Relaxed structures from a DFT study of S on W's site at the 1/2⟨111⟩ screw dislocation in W (Im-3m)

They can include metastable forms and reference structures, such as a clean host or a free molecule. Learned potentials proposed many of the starting structures, and made any amorphous part.

The defect in the dipole's cell (SW692), relaxed in PBEsol with the first 498 atoms held:
693
Lattice="27.0911 -24.573 1.3645 27.0911 24.573 -1.3645 0 0 8.1959" pbc="T T T"
W 27.739 21.22 -1.048
W 14.846 12.286 -0.56
W 38.057 12.286 -0.622
W 18.725 10.058 -0.394
W 34.188 10.056 -0.444
W 18.725 14.513 -0.394
W 34.188 14.516 -0.444
W 18.73 5.598 -0.292
W 22.596 7.825 -0.271
W 30.321 7.82 -0.297
W 26.46 10.053 -0.285
W 22.595 12.285 -0.315
W 30.324 12.285 -0.341
W 26.46 14.517 -0.285
W 22.596 16.746 -0.27
W 30.321 16.75 -0.297
W 30.312 3.35 -0.165
W 26.457 5.587 -0.202
W 26.457 18.983 -0.201
W 30.312 21.222 -0.164
W 18.73 1.13 -0.056
W 9.648 3.382 -0.082
W 22.593 3.359 -0.137
W 44.512 5.593 -0.102
W 26.447 1.117 -0.048
W 26.448 23.455 -0.047
W 40.648 3.377 0.072
W 18.719 -3.354 0.215
W 34.16 -3.37 0.227
W 14.889 -1.138 0.218
W 38.027 -1.144 0.23
W 40.638 7.83 0.151
W 47.11 -3.366 0.29
W 13.558 5.616 0.33
W 13.552 10.061 0.293
W 4.501 -1.111 0.377
W 43.255 -1.134 0.372
W 50.966 -1.122 0.412
W 36.764 5.599 0.416
W 36.767 10.057 0.356
W 36.767 14.515 0.355
W 14.84 -5.6 0.491
W 8.349 1.134 0.536
W 47.103 1.11 0.531
W 17.436 7.83 0.506
W 32.897 7.823 0.546
W 17.432 12.285 0.46
W 32.9 12.285 0.502
W 32.897 16.749 0.546
W 38.052 -10.062 0.614
W 38.046 -5.617 0.577
W 21.306 10.056 0.584
W 29.036 10.053 0.603
W 25.172 12.285 0.616
W 21.306 14.514 0.584
W 29.035 14.518 0.603
W 13.577 1.143 0.677
W 36.715 1.137 0.689
W 17.444 3.369 0.681
W 32.885 3.353 0.693
W 21.307 5.595 0.679
W 29.031 5.586 0.688
W 25.172 7.822 0.658
W 25.172 16.748 0.659
W 21.307 18.976 0.68
W 29.031 18.985 0.689
W 10.966 -7.831 0.756
W 41.941 -7.835 0.835
W 10.956 -3.378 0.835
W 25.167 3.355 0.781
W 43.236 3.365 0.773
W 25.166 21.217 0.783
W 21.302 1.125 0.865
W 29.02 1.113 0.852
W 43.219 7.826 0.924
W 7.092 -5.594 1.009
W 41.956 -3.383 0.989
W 17.446 -1.116 1.026
W 25.157 -1.118 0.955
W 32.874 -1.131 0.963
W 45.821 -5.601 1.074
W 39.346 1.143 1.141
W 12.257 3.415 1.137
W 39.347 5.603 1.138
W 12.257 7.837 1.137
W 39.348 10.059 1.138
W 49.684 -3.36 1.23
W 7.067 -1.116 1.246
W 17.422 -5.593 1.263
W 36.739 -3.383 1.285
W 45.821 -1.131 1.311
W 16.141 10.059 1.327
W 35.477 12.286 1.317
W 16.141 14.512 1.328
W 13.556 -3.378 1.437
W 3.211 1.126 1.408
W 49.675 1.114 1.422
W 16.149 5.603 1.419
W 35.477 7.826 1.351
W 35.476 16.746 1.351
W 13.547 -12.287 1.528
W 13.547 -7.831 1.515
W 35.459 3.365 1.501
W 20.017 7.828 1.501
W 23.884 10.054 1.53
W 31.611 10.053 1.461
W 20.015 12.285 1.454
W 27.748 12.285 1.518
W 23.884 14.516 1.531
W 31.611 14.518 1.461
W 20.017 16.743 1.502
W 10.935 1.141 1.594
W 41.98 1.137 1.584
W 7.069 3.37 1.591
W 45.81 3.354 1.582
W 23.882 5.591 1.617
W 31.605 5.588 1.551
W 27.747 7.82 1.56
W 27.747 16.75 1.561
W 23.882 18.98 1.618
W 31.605 18.983 1.552
W 40.643 -10.062 1.658
W 40.648 -5.617 1.696
W 16.163 1.133 1.737
W 31.592 1.111 1.744
W 20.019 3.365 1.655
W 27.739 3.351 1.683
W 27.739 21.22 1.684
W 9.673 -5.6 1.781
W 23.876 1.121 1.778
W 27.728 -23.452 1.859
W 44.527 -7.831 1.871
W 20.012 -1.111 1.896
W 27.729 -1.121 1.861
W 35.441 -1.134 1.903
W 10.956 5.617 1.943
W 41.931 5.599 1.859
W 41.928 10.058 1.919
W 44.535 -3.37 2.048
W 40.669 -1.142 2.046
W 5.793 -3.355 2.058
W 16.145 -3.365 2.138
W 9.624 -1.138 2.056
W 38.057 7.83 2.124
W 38.057 12.286 2.11
W 1.929 -1.114 2.218
W 48.393 -1.127 2.232
W 38.048 3.378 2.202
W 14.85 7.834 2.201
W 14.846 12.286 2.172
W 16.128 -7.826 2.288
W 5.783 1.13 2.329
W 52.247 1.117 2.321
W 18.725 10.058 2.338
W 34.188 10.056 2.288
W 18.725 14.513 2.338
W 34.188 14.516 2.288
W 44.537 1.116 2.394
W 14.865 3.382 2.354
W 18.73 5.598 2.44
W 34.182 5.592 2.377
W 30.321 7.82 2.435
W 26.46 10.053 2.447
W 22.595 12.285 2.417
W 30.324 12.285 2.391
W 26.46 14.517 2.447
W 30.321 16.75 2.435
W 39.348 -12.287 2.501
W 12.256 -10.059 2.502
W 39.347 -7.838 2.502
W 12.257 -5.603 2.502
W 39.347 -3.416 2.502
W 12.258 -1.144 2.499
W 26.457 5.587 2.53
W 22.596 7.825 2.461
W 22.596 16.746 2.462
W 26.457 18.983 2.531
W 34.158 1.115 2.613
W 9.648 3.382 2.65
W 22.593 3.359 2.595
W 30.312 3.35 2.567
W 44.512 5.593 2.63
W 30.312 21.222 2.568
W 18.73 1.13 2.676
W 26.447 1.117 2.684
W 26.448 23.455 2.685
W 43.239 -5.604 2.786
W 22.584 -1.114 2.787
W 30.302 -1.126 2.774
W 40.648 3.377 2.804
W 8.368 -3.366 2.867
W 18.719 -3.354 2.947
W 40.638 7.83 2.883
W 34.16 -3.37 2.959
W 47.11 -3.366 3.022
W 14.889 -1.138 2.95
W 38.027 -1.144 2.962
W 13.552 10.061 3.025
W 4.501 -1.111 3.109
W 43.255 -1.134 3.104
W 50.966 -1.122 3.144
W 13.558 5.616 3.062
W 36.764 5.599 3.148
W 36.767 10.057 3.088
W 36.767 14.515 3.087
W 14.84 -5.6 3.223
W 17.436 7.83 3.238
W 17.432 12.285 3.192
W 32.9 12.285 3.234
W 38.052 -14.512 3.345
W 14.837 -10.058 3.283
W 38.052 -10.062 3.346
W 38.046 -5.617 3.309
W 8.349 1.134 3.268
W 47.103 1.11 3.263
W 32.897 7.823 3.278
W 21.306 10.056 3.316
W 29.036 10.053 3.335
W 25.172 12.285 3.348
W 21.306 14.514 3.316
W 29.035 14.518 3.335
W 32.897 16.749 3.278
W 13.577 1.143 3.409
W 36.715 1.138 3.421
W 17.444 3.369 3.413
W 32.885 3.353 3.425
W 21.307 5.595 3.411
W 29.031 5.586 3.42
W 25.172 7.822 3.39
W 25.172 16.748 3.391
W 21.307 18.976 3.412
W 29.031 18.985 3.421
W 10.966 -7.831 3.488
W 25.167 3.355 3.513
W 43.236 3.365 3.505
W 25.166 21.217 3.515
W 41.941 -7.835 3.567
W 10.956 -3.378 3.567
W 21.302 1.125 3.597
W 29.02 1.113 3.584
W 7.092 -5.594 3.741
W 41.956 -3.383 3.721
W 25.157 -1.118 3.687
W 32.874 -1.131 3.695
W 43.219 7.826 3.656
W 45.821 -5.601 3.806
W 17.446 -1.116 3.758
W 39.346 1.143 3.873
W 12.257 3.415 3.869
W 39.347 5.603 3.87
W 12.257 7.837 3.869
W 39.348 10.059 3.87
W 17.422 -5.593 3.995
W 36.739 -3.383 4.017
W 49.684 -3.36 3.962
W 7.067 -1.116 3.978
W 45.821 -1.131 4.042
W 35.477 12.286 4.049
W 3.211 1.126 4.14
W 35.477 7.826 4.083
W 16.141 10.059 4.059
W 16.141 14.512 4.06
W 35.476 16.746 4.083
W 13.547 -7.831 4.247
W 13.556 -3.378 4.169
W 49.675 1.114 4.154
W 35.459 3.365 4.233
W 16.149 5.603 4.151
W 20.017 7.828 4.233
W 31.611 10.053 4.193
W 20.015 12.285 4.186
W 31.611 14.518 4.193
W 20.017 16.743 4.234
W 13.547 -12.287 4.26
W 10.935 1.141 4.326
W 41.98 1.137 4.316
W 7.069 3.37 4.323
W 45.811 3.354 4.314
W 23.882 5.591 4.349
W 31.605 5.588 4.283
W 27.747 7.82 4.292
W 23.884 10.054 4.262
W 27.748 12.285 4.25
W 23.884 14.516 4.263
W 27.747 16.75 4.293
W 31.605 18.983 4.283
W 40.643 -10.062 4.39
W 40.648 -5.617 4.428
W 20.019 3.365 4.387
W 27.739 3.351 4.415
W 23.882 18.98 4.35
W 27.739 21.22 4.416
W 9.673 -5.6 4.513
W 16.163 1.133 4.469
W 23.876 1.121 4.51
W 31.592 1.111 4.475
W 27.728 -23.452 4.591
W 44.527 -7.831 4.603
W 20.012 -1.111 4.628
W 27.729 -1.121 4.593
W 35.441 -1.134 4.635
W 41.931 5.599 4.591
W 10.956 5.617 4.675
W 41.928 10.058 4.651
W 5.793 -3.355 4.79
W 44.535 -3.37 4.78
W 9.624 -1.138 4.788
W 40.669 -1.142 4.778
W 38.057 12.286 4.842
W 16.145 -3.365 4.87
W 38.048 3.378 4.934
W 14.85 7.834 4.933
W 38.057 7.83 4.856
W 14.846 12.286 4.904
W 16.128 -7.827 5.02
W 1.929 -1.114 4.95
W 48.393 -1.127 4.964
W 34.188 10.056 5.02
W 34.188 14.516 5.02
W 5.783 1.13 5.061
W 44.537 1.116 5.126
W 52.247 1.117 5.053
W 14.865 3.382 5.086
W 34.182 5.592 5.109
W 18.725 10.058 5.07
W 22.595 12.285 5.149
W 30.324 12.285 5.123
W 18.725 14.513 5.07
W 39.348 -12.287 5.233
W 12.256 -10.059 5.234
W 39.347 -7.838 5.234
W 12.257 -5.603 5.234
W 39.347 -3.416 5.234
W 12.258 -1.144 5.231
W 18.73 5.598 5.172
W 22.596 7.825 5.193
W 30.321 7.82 5.167
W 26.46 10.053 5.179
W 26.46 14.517 5.179
W 22.596 16.746 5.194
W 30.321 16.75 5.167
W 34.158 1.115 5.345
W 22.593 3.359 5.327
W 30.312 3.35 5.299
W 26.457 5.587 5.262
W 26.457 18.983 5.263
W 30.312 21.222 5.3
W 18.73 1.13 5.408
W 26.447 1.117 5.416
W 9.648 3.382 5.382
W 44.512 5.593 5.362
W 26.448 23.455 5.417
W 43.239 -5.604 5.518
W 22.584 -1.114 5.519
W 30.302 -1.126 5.506
W 40.648 3.377 5.536
W 8.368 -3.366 5.599
W 40.638 7.83 5.615
W 18.719 -3.354 5.679
W 34.16 -3.37 5.691
W 14.889 -1.138 5.682
W 38.027 -1.144 5.694
W 47.11 -3.366 5.754
W 4.501 -1.111 5.841
W 43.255 -1.134 5.836
W 13.558 5.616 5.794
W 13.552 10.061 5.757
W 36.767 10.057 5.819
W 36.767 14.515 5.819
W 50.966 -1.122 5.876
W 36.764 5.599 5.88
W 17.432 12.285 5.924
W 14.837 -10.058 6.015
W 14.84 -5.6 5.955
W 38.046 -5.617 6.041
W 8.349 1.134 6
W 47.103 1.11 5.995
W 17.436 7.83 5.97
W 32.897 7.823 6.01
W 21.306 10.056 6.048
W 32.9 12.285 5.966
W 21.306 14.514 6.048
W 32.897 16.749 6.01
W 38.052 -14.512 6.077
W 38.052 -10.062 6.078
W 13.577 1.143 6.141
W 17.444 3.369 6.145
W 21.307 5.595 6.143
W 25.172 7.822 6.122
W 29.036 10.053 6.067
W 25.172 12.285 6.08
W 29.035 14.518 6.067
W 25.172 16.748 6.123
W 21.307 18.976 6.144
W 10.966 -7.831 6.22
W 36.715 1.138 6.153
W 25.167 3.355 6.245
W 32.885 3.353 6.157
W 43.236 3.365 6.237
W 29.031 5.586 6.152
W 29.031 18.985 6.153
W 25.166 21.217 6.247
W 41.941 -7.835 6.299
W 10.956 -3.378 6.299
W 21.302 1.125 6.329
W 29.02 1.113 6.316
W 25.157 -1.118 6.419
W 32.874 -1.131 6.427
W 43.219 7.826 6.388
W 7.092 -5.594 6.473
W 45.821 -5.601 6.538
W 41.956 -3.383 6.453
W 17.446 -1.116 6.49
W 39.346 1.143 6.604
W 12.257 3.415 6.601
W 39.347 5.603 6.602
W 12.257 7.837 6.601
W 39.348 10.059 6.602
W 17.422 -5.593 6.727
W 36.739 -3.383 6.749
W 49.684 -3.36 6.693
W 7.067 -1.116 6.71
W 45.821 -1.131 6.774
W 35.477 7.826 6.815
W 16.141 10.059 6.791
W 35.477 12.286 6.781
W 16.141 14.512 6.792
W 35.476 16.746 6.815
W 13.556 -3.378 6.901
W 3.211 1.126 6.872
W 49.675 1.114 6.886
W 16.149 5.603 6.883
W 31.611 10.053 6.925
W 20.015 12.285 6.918
W 31.611 14.518 6.926
W 13.547 -12.287 6.992
W 13.547 -7.831 6.979
W 41.98 1.137 7.048
W 35.459 3.365 6.965
W 45.81 3.354 7.046
W 31.605 5.588 7.015
W 20.017 7.828 6.965
W 27.747 7.82 7.024
W 23.884 10.054 6.994
W 27.748 12.285 6.982
W 23.884 14.516 6.995
W 20.017 16.743 6.966
W 27.747 16.75 7.025
W 31.605 18.983 7.016
W 40.643 -10.062 7.122
W 10.935 1.141 7.058
W 7.069 3.37 7.055
W 20.019 3.365 7.119
W 27.739 3.351 7.147
W 23.882 5.591 7.081
W 23.882 18.98 7.082
W 9.673 -5.6 7.245
W 40.648 -5.617 7.16
W 16.163 1.133 7.201
W 23.876 1.121 7.242
W 31.592 1.111 7.208
W 27.728 -23.452 7.323
W 44.527 -7.831 7.335
W 27.729 -1.121 7.325
W 41.931 5.599 7.323
W 20.012 -1.111 7.36
W 35.441 -1.134 7.367
W 10.956 5.617 7.407
W 41.928 10.058 7.383
W 5.793 -3.355 7.522
W 44.535 -3.37 7.512
W 9.624 -1.138 7.52
W 40.669 -1.142 7.51
W 16.145 -3.365 7.602
W 38.057 7.83 7.588
W 1.929 -1.114 7.682
W 48.393 -1.127 7.696
W 38.048 3.378 7.666
W 14.85 7.834 7.665
W 16.128 -7.827 7.752
W 5.783 1.13 7.793
W 52.247 1.117 7.785
W 14.865 3.382 7.819
W 34.182 5.592 7.841
W 44.537 1.116 7.858
W 39.348 -12.287 7.966
W 12.256 -10.059 7.966
W 39.347 -7.838 7.966
W 12.257 -5.603 7.966
W 39.347 -3.416 7.966
W 12.258 -1.144 7.963
W 34.158 1.115 8.077
W 43.239 -5.604 8.25
W 30.302 -1.126 8.238
W 8.368 -3.366 8.331
W 22.584 -1.114 8.251
W 14.837 -10.058 8.748
W 38.052 -14.512 8.809
W 9.662 7.834 0.073
W 4.494 3.365 0.618
W 47.091 5.59 0.724
W 8.364 5.604 0.853
W 29.01 -3.361 1.044
W 25.147 -18.983 1.108
W 25.147 -5.588 1.108
W 21.292 -3.352 1.072
W 32.873 -18.972 1.198
W 21.283 -16.752 1.204
W 28.997 -16.729 1.184
W 25.142 -14.517 1.189
W 29.028 -12.302 1.187
W 25.119 -10.043 1.154
W 21.283 -7.821 1.203
W 29.005 -7.831 1.178
W 32.873 -5.6 1.199
W 32.878 -14.514 1.3
W 21.302 -12.287 1.253
W 32.878 -10.06 1.301
W 17.417 -14.517 1.351
W 17.417 -10.056 1.351
W 36.753 -7.834 1.439
W 36.758 -12.287 1.468
W 23.866 -21.219 1.956
W 27.719 -18.975 2.023
W 27.72 -5.595 2.022
W 23.865 -3.353 1.956
W 31.585 -3.365 1.983
W 23.857 -16.751 2.075
W 31.583 -16.742 2.137
W 27.72 -14.505 2.113
W 23.864 -12.279 2.126
W 27.707 -10.079 2.116
W 23.857 -7.822 2.08
W 31.585 -7.831 2.138
W 19.999 -5.589 2.088
W 19.999 -14.518 2.179
W 31.588 -12.287 2.188
W 19.997 -10.056 2.178
W 35.454 -5.604 2.22
W 35.463 -14.513 2.311
W 16.127 -12.287 2.322
W 35.463 -10.061 2.312
W 48.383 3.351 2.438
W 9.662 7.834 2.805
W 26.437 -21.215 2.856
W 26.438 -3.357 2.858
W 22.575 -18.981 2.954
W 30.293 -18.973 2.956
W 26.432 -16.737 2.981
W 22.579 -14.513 3.036
W 22.578 -10.061 3.033
W 26.431 -7.833 2.978
W 22.575 -5.59 2.952
W 30.295 -5.598 2.958
W 18.709 -16.749 3.093
W 34.166 -16.742 3.132
W 30.287 -14.511 3.053
W 18.708 -12.286 3.133
W 30.29 -10.063 3.053
W 18.709 -7.824 3.093
W 34.166 -7.832 3.133
W 34.169 -12.286 3.18
S 26.603 -12.015 3.223
W 4.493 3.367 3.35
W 47.091 5.59 3.455
W 8.364 5.604 3.585
W 29.011 -21.213 3.774
W 25.149 -18.978 3.839
W 25.148 -5.592 3.839
W 21.292 -3.351 3.804
W 29.011 -3.36 3.775
W 32.873 -18.973 3.929
W 29.012 -16.753 3.913
W 21.287 -16.747 3.934
W 25.15 -14.507 3.93
W 28.98 -12.285 3.945
W 25.162 -10.084 3.913
W 21.286 -7.826 3.934
W 29.01 -7.823 3.907
W 32.873 -5.599 3.931
W 32.874 -14.514 4.031
W 21.272 -12.287 3.986
W 32.876 -10.059 4.032
W 17.416 -14.517 4.082
W 17.417 -10.057 4.082
W 36.759 -12.287 4.2
W 36.753 -7.835 4.17
W 23.865 -21.22 4.687
W 23.865 -3.353 4.688
W 31.585 -3.366 4.715
W 27.721 -18.981 4.754
W 23.867 -16.733 4.805
W 23.86 -7.829 4.807
W 20 -5.589 4.82
W 27.721 -5.593 4.754
W 31.586 -16.745 4.869
W 27.721 -14.554 4.854
W 19.992 -14.519 4.911
W 23.82 -12.302 4.867
W 31.584 -12.287 4.914
W 19.992 -10.054 4.91
W 27.741 -10.02 4.878
W 31.586 -7.829 4.87
W 35.463 -14.512 5.043
W 35.462 -10.061 5.044
W 35.455 -5.604 4.952
W 16.128 -12.286 5.054
W 48.384 3.352 5.17
W 9.662 7.835 5.536
W 26.437 -21.216 5.589
W 26.437 -3.356 5.59
W 22.573 -18.985 5.682
W 30.296 -18.976 5.692
W 26.433 -16.757 5.717
W 26.43 -12.288 5.749
W 26.429 -7.819 5.713
W 22.574 -5.588 5.682
W 30.295 -5.598 5.692
W 18.709 -16.75 5.826
W 22.56 -14.521 5.774
W 30.299 -14.513 5.785
W 22.569 -10.052 5.765
W 30.303 -10.058 5.789
W 18.708 -7.824 5.826
W 34.166 -16.741 5.865
W 18.705 -12.286 5.869
W 34.171 -12.286 5.91
W 34.167 -7.832 5.866
W 4.493 3.366 6.082
W 47.09 5.589 6.187
W 8.364 5.604 6.318
W 29.01 -21.213 6.506
W 21.292 -3.352 6.536
W 29.011 -3.36 6.507
W 25.144 -18.981 6.57
W 29.005 -16.74 6.644
W 25.144 -14.515 6.647
W 25.14 -10.057 6.639
W 29.006 -7.83 6.642
W 25.146 -5.592 6.572
W 32.874 -18.973 6.661
W 21.287 -16.752 6.666
W 21.287 -12.286 6.715
W 29.009 -12.29 6.672
W 21.285 -7.821 6.665
W 32.873 -5.599 6.662
W 17.416 -14.517 6.814
W 32.877 -14.512 6.762
W 17.416 -10.056 6.814
W 32.875 -10.062 6.765
W 36.758 -12.287 6.932
W 36.754 -7.835 6.902
W 23.866 -21.221 7.419
W 23.865 -3.352 7.42
W 31.584 -3.366 7.448
W 27.724 -18.977 7.489
W 23.861 -16.744 7.543
W 23.86 -7.825 7.541
W 27.722 -5.595 7.487
W 31.581 -16.744 7.602
W 19.994 -14.515 7.645
W 27.713 -14.511 7.583
W 23.863 -12.288 7.596
W 31.585 -12.286 7.649
W 19.995 -10.058 7.643
W 27.716 -10.062 7.586
W 31.583 -7.83 7.603
W 19.999 -5.588 7.552
W 35.455 -5.604 7.684
W 35.464 -14.513 7.775
W 16.128 -12.286 7.786
W 35.464 -10.061 7.776
W 48.384 3.352 7.903
W 26.437 -21.215 8.32
W 26.438 -3.357 8.321
W 22.574 -18.984 8.415
W 30.296 -18.976 8.424
W 26.429 -16.75 8.443
W 26.435 -7.823 8.444
W 22.575 -5.59 8.415
W 30.296 -5.597 8.424
W 22.569 -14.522 8.499
W 30.304 -14.518 8.513
W 26.434 -12.279 8.49
W 30.295 -10.055 8.519
W 22.562 -10.049 8.493
W 18.708 -16.749 8.557
W 34.167 -16.742 8.596
W 18.705 -12.286 8.601
W 34.169 -12.286 8.643
W 18.707 -7.825 8.557
W 34.167 -7.832 8.597
W 29.01 -21.213 9.239

The defect in the perfect supercell (SW215), relaxed in PBEsol with the first 24 atoms held:
216
Lattice="20.6059 0 -0.9107 11.5908 20.0759 0 0 0 8.1959" pbc="T T T"
W 7.727 8.923 0
W 23.182 13.384 0
W 19.318 15.615 0
W 10.303 8.923 0.911
W 6.439 11.153 0.911
W 18.03 13.384 0.911
W 9.015 6.692 1.821
W 20.606 13.384 1.821
W 7.727 8.923 2.732
W 23.182 13.384 2.732
W 19.318 15.615 2.732
W 10.303 8.923 3.643
W 6.439 11.153 3.643
W 18.03 13.384 3.643
W 9.015 6.692 4.553
W 20.606 13.384 4.553
W 7.727 8.923 5.464
W 23.182 13.384 5.464
W 19.318 15.615 5.464
W 10.303 8.923 6.375
W 6.439 11.153 6.375
W 18.03 13.384 6.375
W 9.015 6.692 7.285
W 20.606 13.384 7.285
W 20.588 0.029 -0.898
S 19.149 1.952 -0.205
W 7.727 0 0.001
W 15.462 0.009 0.003
W 3.872 2.231 -0.006
W 11.595 2.232 -0.001
W 7.728 4.461 0
W 15.467 4.458 0.002
W 23.172 4.455 0
W 3.86 6.688 0.001
W 11.593 6.691 -0.001
W 19.319 6.679 -0.001
W 15.457 8.92 0.003
W 23.179 8.918 -0.003
W 11.591 11.155 -0.001
W 19.319 11.151 0
W 7.727 13.384 0.001
W 15.455 13.384 -0.001
W 11.589 15.618 0.002
W 27.046 15.617 0.002
W 23.183 17.848 0
W 15.452 17.85 0.003
W 30.91 17.858 0.004
W 2.567 0.008 0.913
W 10.304 0.001 0.91
W 18.043 0.025 0.906
W 6.435 2.231 0.914
W 14.167 2.233 0.909
W 21.885 2.225 0.906
W 10.304 4.461 0.909
W 18.029 4.451 0.904
W 6.438 6.691 0.911
W 14.171 6.69 0.909
W 21.894 6.691 0.912
W 18.033 8.917 0.908
W 14.167 11.155 0.911
W 21.894 11.152 0.91
W 10.302 13.387 0.911
W 25.757 13.384 0.911
W 14.164 15.618 0.91
W 21.894 15.615 0.911
W 18.028 17.846 0.911
W 25.759 17.848 0.911
W 5.147 0.003 1.822
W 12.879 0.002 1.822
W 9.016 2.231 1.82
W 5.146 4.46 1.82
W 12.879 4.462 1.821
W 20.607 4.46 1.823
W 16.754 6.674 1.815
W 5.151 8.922 1.821
W 12.879 8.924 1.821
W 20.607 8.922 1.821
W 9.014 11.154 1.821
W 16.742 11.152 1.821
W 24.469 11.152 1.82
W 12.878 13.385 1.822
W 9.016 15.619 1.821
W 16.742 15.614 1.821
W 24.47 15.617 1.822
W 12.879 17.847 1.82
W 20.606 17.846 1.822
W 28.335 17.852 1.822
W 16.721 2.248 1.859
W 7.727 0 2.732
W 15.455 -0.001 2.732
W 3.843 2.231 2.726
W 11.592 2.231 2.732
W 19.312 2.222 2.731
W 7.728 4.461 2.732
W 15.447 4.465 2.737
W 3.863 6.691 2.732
W 11.591 6.693 2.732
W 19.322 6.693 2.731
W 15.456 8.922 2.731
W 23.181 8.92 2.731
W 11.591 11.154 2.732
W 19.318 11.151 2.732
W 7.727 13.386 2.733
W 15.454 13.385 2.731
W 11.59 15.617 2.732
W 27.045 15.616 2.732
W 15.454 17.845 2.733
W 23.182 17.847 2.732
W 30.905 17.847 2.735
W 11.615 20.068 2.771
W 10.302 0.002 3.643
W 18.033 0.007 3.631
W 6.44 2.231 3.642
W 14.17 2.232 3.644
W 21.886 2.233 3.632
W 2.576 4.464 3.642
W 10.302 4.461 3.642
W 18.036 4.456 3.631
W 6.438 6.691 3.642
W 14.171 6.694 3.641
W 21.89 6.684 3.641
W 18.029 8.919 3.638
W 14.167 11.153 3.643
W 21.894 11.154 3.642
W 10.302 13.386 3.643
W 25.757 13.385 3.643
W 14.165 15.617 3.642
W 21.894 15.615 3.643
W 29.62 15.618 3.642
W 18.03 17.846 3.643
W 25.76 17.847 3.642
W 14.172 20.071 3.65
W 5.151 4.457 4.55
W 16.745 6.686 4.55
W 5.15 0.004 4.553
W 12.882 0.004 4.553
W 9.014 2.232 4.552
W 16.742 2.237 4.57
W 12.88 4.461 4.555
W 20.606 4.459 4.559
W 24.466 6.692 4.555
W 5.152 8.922 4.553
W 12.878 8.923 4.553
W 20.61 8.919 4.555
W 9.015 11.153 4.553
W 16.743 11.154 4.553
W 24.469 11.151 4.553
W 12.879 13.384 4.553
W 16.743 15.614 4.553
W 24.47 15.616 4.554
W 12.876 17.85 4.555
W 20.606 17.846 4.554
W 28.334 17.85 4.554
W 0.003 0.003 5.482
W 7.727 -0.001 5.465
W 15.448 0.002 5.462
W 3.857 2.231 5.46
W 11.592 2.232 5.465
W 19.322 2.237 5.473
W 7.727 4.462 5.464
W 15.453 4.46 5.466
W 11.591 6.692 5.463
W 19.318 6.7 5.457
W 15.456 8.924 5.464
W 23.181 8.921 5.462
W 11.592 11.155 5.464
W 19.319 11.151 5.463
W 7.726 13.384 5.465
W 15.454 13.384 5.463
W 11.591 15.62 5.465
W 27.046 15.617 5.465
W 15.452 17.845 5.468
W 23.182 17.847 5.464
W 29.599 20.041 6.338
W 10.304 0.002 6.375
W 6.44 2.231 6.374
W 14.173 2.233 6.379
W 2.585 4.465 6.368
W 10.303 4.461 6.374
W 18.028 4.499 6.357
W 6.438 6.691 6.373
W 14.167 6.693 6.375
W 21.885 6.674 6.38
W 18.031 8.922 6.373
W 14.167 11.152 6.375
W 21.894 11.152 6.374
W 10.303 13.386 6.374
W 25.756 13.383 6.375
W 14.166 15.617 6.376
W 21.894 15.615 6.375
W 10.306 17.842 6.374
W 18.029 17.846 6.375
W 25.758 17.848 6.376
W 14.166 20.074 6.378
W 5.152 0.001 7.286
W 12.881 0.002 7.286
W 1.323 2.248 7.272
W 9.014 2.231 7.285
W 16.776 2.229 7.294
W 5.152 4.461 7.284
W 12.884 4.463 7.287
W 20.603 4.452 7.275
W 16.739 6.7 7.279
W 5.151 8.921 7.285
W 12.879 8.923 7.285
W 20.605 8.917 7.287
W 9.015 11.154 7.285
W 16.742 11.154 7.285
W 24.469 11.152 7.285
W 12.878 13.387 7.286
W 9.015 15.616 7.287
W 16.741 15.614 7.286
W 24.469 15.615 7.286
W 20.606 17.845 7.286
W 28.331 17.844 7.288
W 12.875 17.853 7.29
